Relaxed surfaces of NbTa3Tc4 (Im-3m)

Miller indices refer to the conventional cell with roughly a = 6.3 Å. A slab's termination, or an adsorbate's site, needn't be the most stable one. Unless it was free, the lattice is the bulk crystal's, which may come from another functional.

A (110) slab (3 Nb, 9 Ta and 12 Tc atoms), relaxed in r2SCAN with the first 8 atoms held:
24
Lattice="5.4946 0 0 -1.8315 5.1803 0 0 0 26.1158" pbc="T T F"
Tc 0.916 1.295 11.936
Ta 3.663 1.295 11.936
Ta 0 3.885 11.936
Tc 2.747 3.885 11.936
Nb 0 0 14.179
Tc 2.747 0 14.179
Tc -0.916 2.59 14.179
Ta 1.832 2.59 14.179
Ta 3.672 1.288 7.502
Ta -0.009 3.892 7.502
Tc 0.918 1.299 7.571
Tc 2.745 3.882 7.571
Ta 0 0 9.675
Tc 2.747 0 9.693
Tc -0.916 2.59 9.693
Nb 1.832 2.59 9.663
Tc 0.915 1.294 16.425
Ta 3.659 1.298 16.444
Ta 0.004 3.882 16.444
Tc 2.748 3.886 16.425
Tc 2.747 0 18.539
Tc -0.916 2.59 18.539
Ta 0 0 18.603
Nb 1.832 2.59 18.647

A (211) slab (4 Nb, 12 Ta and 16 Tc atoms), relaxed in r2SCAN with the first 16 atoms held:
32
Lattice="5.4946 0 0 0 8.9726 0 0 0 23.9656" pbc="T T F"
Tc 0.916 0 10.04
Nb 3.663 0 10.04
Tc 0.916 4.486 10.04
Ta 3.663 4.486 10.04
Ta 1.832 2.243 11.335
Tc 4.579 2.243 11.335
Ta 1.832 6.729 11.335
Tc 4.579 6.729 11.335
Ta 0 0 12.63
Tc 2.747 0 12.63
Nb 0 4.486 12.63
Tc 2.747 4.486 12.63
Tc 0.916 2.243 13.925
Ta 3.663 2.243 13.925
Tc 0.916 6.729 13.925
Ta 3.663 6.729 13.925
Ta 1.722 0 7.63
Nb 1.726 4.486 7.604
Tc 4.555 0 7.669
Tc 4.571 4.486 7.663
Ta 5.435 2.244 8.715
Ta 5.435 6.728 8.715
Tc 2.645 2.249 8.77
Tc 2.645 6.724 8.77
Tc 4.682 0 15.195
Tc 4.675 4.486 15.194
Nb 1.895 0 15.281
Ta 1.896 4.486 15.263
Tc 2.758 2.244 16.311
Ta 0.092 2.254 16.336
Ta 0.092 6.719 16.336
Tc 2.758 6.729 16.311

A (100) slab (4 Nb, 12 Ta and 16 Tc atoms), relaxed in r2SCAN:
32
Lattice="6.3446 0 0 0 6.3446 0 0 0 27.5892" pbc="T T F"
Tc 4.757 1.587 7.717
Tc 1.587 4.757 7.717
Ta 0 0 9.025
Ta 3.172 0 9.04
Ta 0 3.172 9.04
Nb 3.172 3.172 9.002
Tc 1.588 1.588 10.574
Tc 4.757 4.757 10.574
Tc 4.76 1.585 10.677
Tc 1.585 4.76 10.677
Nb 0 0 12.214
Ta 3.172 0 12.21
Ta 0 3.172 12.21
Ta 3.172 3.172 12.204
Tc 1.586 1.586 13.765
Tc 4.758 1.586 13.824
Tc 1.586 4.758 13.824
Tc 4.759 4.759 13.765
Ta 0 0 15.385
Ta 3.172 0 15.379
Ta 0 3.172 15.379
Nb 3.172 3.172 15.376
Tc 1.588 1.588 16.912
Tc 4.757 4.757 16.912
Tc 4.76 1.584 17.015
Tc 1.584 4.76 17.015
Ta 3.172 0 18.549
Ta 0 3.172 18.549
Nb 0 0 18.588
Ta 3.172 3.172 18.564
Tc 1.585 1.585 19.872
Tc 4.76 4.76 19.872

A (321) slab (6 Nb, 18 Ta and 24 Tc atoms), relaxed in r2SCAN with the first 16 atoms held:
48
Lattice="5.4946 0 0 -1.8315 13.7059 0 0 0 24.2261" pbc="T T F"
Nb 0 2.937 10.841
Tc 2.747 2.937 10.841
Tc -0.916 9.79 10.841
Ta 1.832 9.79 10.841
Tc 0.916 0.489 11.689
Ta 3.663 0.489 11.689
Ta 0 7.342 11.689
Tc 2.747 7.342 11.689
Tc 0.916 4.895 12.537
Ta 3.663 4.895 12.537
Nb 0 11.748 12.537
Tc 2.747 11.748 12.537
Ta 1.832 2.447 13.385
Tc 4.579 2.447 13.385
Tc 0.916 9.3 13.385
Ta 3.663 9.3 13.385
Nb 1.729 12.713 7.621
Ta -0.079 5.83 7.652
Tc 2.817 5.792 7.659
Tc -0.834 12.648 7.663
Ta 3.616 3.396 8.348
Tc 0.834 3.45 8.437
Ta -0.031 10.25 8.361
Tc 2.67 10.323 8.431
Ta 1.793 0.993 9.102
Nb 3.617 7.846 9.067
Tc 4.511 0.954 9.16
Tc 0.847 7.809 9.168
Ta 1.847 5.383 9.989
Tc 4.576 5.381 10.02
Tc 0.913 12.238 10.015
Ta 3.673 12.234 9.984
Ta 5.473 0.01 14.24
Tc -0.911 6.854 14.208
Tc 0.913 13.704 14.208
Nb 1.817 6.859 14.252
Ta 0.042 4.387 15.125
Tc 2.816 4.424 15.055
Ta 1.873 11.24 15.141
Tc -0.857 11.278 15.057
Tc 1 1.92 15.793
Tc 2.826 8.779 15.796
Nb 3.692 1.989 15.915
Ta 0.032 8.845 15.88
Tc 0.859 6.437 16.56
Ta 3.765 6.384 16.579
Ta 0.075 13.225 16.574
Tc 2.667 13.295 16.565

A (111) slab (6 Nb, 18 Ta and 24 Tc atoms), relaxed in r2SCAN with the first 16 atoms held:
48
Lattice="8.9726 0 0 4.4863 7.7705 0 0 0 24.9734" pbc="T T F"
Nb 4.486 2.59 11.113
Ta 8.973 2.59 11.113
Ta 6.729 6.475 11.113
Ta 11.216 6.475 11.113
Tc 0 0 12.029
Tc 4.486 0 12.029
Tc 2.243 3.885 12.029
Tc 6.729 3.885 12.029
Ta 2.243 1.295 12.945
Ta 6.729 1.295 12.945
Ta 4.486 5.18 12.945
Nb 8.973 5.18 12.945
Tc 4.486 2.59 13.86
Tc 8.973 2.59 13.86
Tc 6.729 6.475 13.86
Tc 11.216 6.475 13.86
Nb 8.973 5.18 7.644
Ta 2.256 1.302 7.672
Ta 6.717 1.302 7.672
Ta 4.486 5.166 7.672
Tc 4.486 2.59 8.464
Tc 8.973 2.588 8.458
Tc 6.727 6.477 8.458
Tc 11.218 6.477 8.458
Nb 0 0 9.204
Ta 6.735 3.889 9.221
Ta 11.21 3.889 9.221
Ta 8.973 7.764 9.221
Tc 2.245 1.296 10.19
Tc 6.728 1.296 10.19
Tc 4.486 5.178 10.19
Tc 8.973 5.18 10.18
Nb 0 0 14.819
Ta 4.486 0.002 14.801
Ta 2.245 3.884 14.801
Ta 6.728 3.884 14.801
Tc 2.25 1.299 15.659
Tc 6.723 1.299 15.659
Tc 4.486 5.173 15.659
Tc 8.973 5.18 15.655
Nb 4.486 2.59 16.54
Ta 8.973 2.598 16.518
Ta 6.736 6.472 16.518
Ta 11.209 6.472 16.518
Tc 0 0 17.268
Tc 6.745 3.894 17.283
Tc 11.2 3.894 17.283
Tc 8.973 7.753 17.283
